Relaxed crystal structures

Hf3Ge2SiO12 (C2/c), relaxed in r2SCAN:
{"group": "C2/c", "cell": {"a": 6.808, "b": 10.507, "c": 10.755, "beta": 108.49}, "sites": [["Hf", "4e", 0, 0.8746, 0.25], ["Hf", "8f", 0.1641, 0.6252, 0.0815], ["Si", "4e", 0, 0.3742, 0.25], ["Ge", "8f", 0.1671, 0.124, 0.0848], ["O", "8f", 0.1936, 0.4529, 0.2226], ["O", "8f", 0.1125, 0.2961, 0.3892], ["O", "8f", 0.369, 0.0451, 0.0462], ["O", "8f", 0.9615, 0.0426, 0.117], ["O", "8f", 0.2936, 0.205, 0.2313], ["O", "8f", 0.0421, 0.2062, 0.9377]]}

HfSiO4 (I41/a), relaxed in r2SCAN0:
{"group": "I4_1/a", "origin": 2, "cell": {"a": 4.699, "c": 10.398}, "sites": [["Hf", "4b", 0, 0.25, 0.625], ["Si", "4a", 0, 0.25, 0.125], ["O", "16f", 0.1567, 0.99, 0.2026]]}

Hf3SiO8 (C2), relaxed in r2SCAN:
{"group": "I2", "cell": {"a": 4.953, "b": 4.921, "c": 10.417, "beta": 92.33}, "sites": [["Si", "2a", 0, 0, 0], ["Hf", "2b", 0, 0.0046, 0.5], ["Hf", "4c", 0.0055, 0.5214, 0.2483], ["O", "4c", 0.2098, 0.2027, 0.0834], ["O", "4c", 0.808, 0.794, 0.0836], ["O", "4c", 0.1792, 0.1937, 0.3371], ["O", "4c", 0.8019, 0.8114, 0.3394]]}
